Relaxed crystal structures

CuInSiSe4 (I-4), relaxed in r2SCAN:
{"group": "I-4", "cell": {"a": 5.835, "c": 10.367}, "sites": [["Cu", "2a", 0, 0, 0], ["In", "2b", 0, 0, 0.5], ["Si", "2c", 0, 0.5, 0.25], ["Se", "8g", 0.2249, 0.246, 0.1389]]}
